Relaxed crystal structures

SI2 (P42nm), relaxed in r2SCAN:
{"group": "P4_2nm", "cell": {"a": 6.295, "c": 5.919}, "sites": [["S", "2a", 0, 0, 0], ["I", "4c", 0.2306, 0.2306, 0.2462]]}

SI2 (P42nm), relaxed in r2SCANh:
{"group": "P4_2nm", "cell": {"a": 6.474, "c": 5.727}, "sites": [["S", "2a", 0, 0, 0], ["I", "4c", 0.2199, 0.2199, 0.2463]]}

AgI3 (P-6m2), relaxed in r2SCAN:
{"group": "P-6m2", "cell": {"a": 4.398, "c": 9.385}, "sites": [["Ag", "1a", 0, 0, 0], ["I", "1d", "1/3", "2/3", 0.5], ["I", "2h", "1/3", "2/3", 0.1862]]}

AgI (P63/mmc), relaxed in r2SCAN:
{"group": "P6_3/mmc", "cell": {"a": 4.428, "c": 6.845}, "sites": [["Ag", "2a", 0, 0, 0], ["I", "2c", "1/3", "2/3", 0.25]]}

AgI (R3m), relaxed in r2SCAN:
{"group": "R3m", "cell": {"a": 12.199, "c": 4.221}, "sites": [["Ag", "9b", 0.9177, 0.0823, 0.463], ["I", "9b", 0.1148, 0.8852, -0.0365]]}

AgI (Cm), relaxed in r2SCAN:
{"group": "Cm", "cell": {"a": 7.313, "b": 12.252, "c": 4.35, "beta": 99}, "sites": [["Ag", "2a", 0.7531, 0, 0.3354], ["Ag", "4b", 0.1075, 0.1195, 0.6495], ["I", "2a", 0.3011, 0, 0.2512], ["I", "4b", 0.7656, 0.1663, 0.8327]]}

S2I2 (C2), relaxed in r2SCAN:
{"group": "C2", "cell": {"a": 9.387, "b": 8.647, "c": 4.388, "beta": 110.25}, "sites": [["S", "4c", 0.1015, 0, 0.1759], ["I", "4c", 0.2498, 0.2103, 0.0449]]}

S2I2 (Aea2), relaxed in r2SCAN:
{"group": "Aea2", "cell": {"a": 8.596, "b": 9.082, "c": 8.495}, "sites": [["S", "8b", 0.0485, 0.1012, 0], ["I", "8b", 0.24, 0.0927, 0.2209]]}

AgI (P3m1), relaxed in r2SCAN:
{"group": "P3m1", "cell": {"a": 4.532, "c": 7.357}, "sites": [["Ag", "1b", "1/3", "2/3", 0.166], ["Ag", "1c", "2/3", "1/3", 0.7084], ["I", "1a", 0, 0, 0.0038], ["I", "1b", "1/3", "2/3", 0.5459]]}
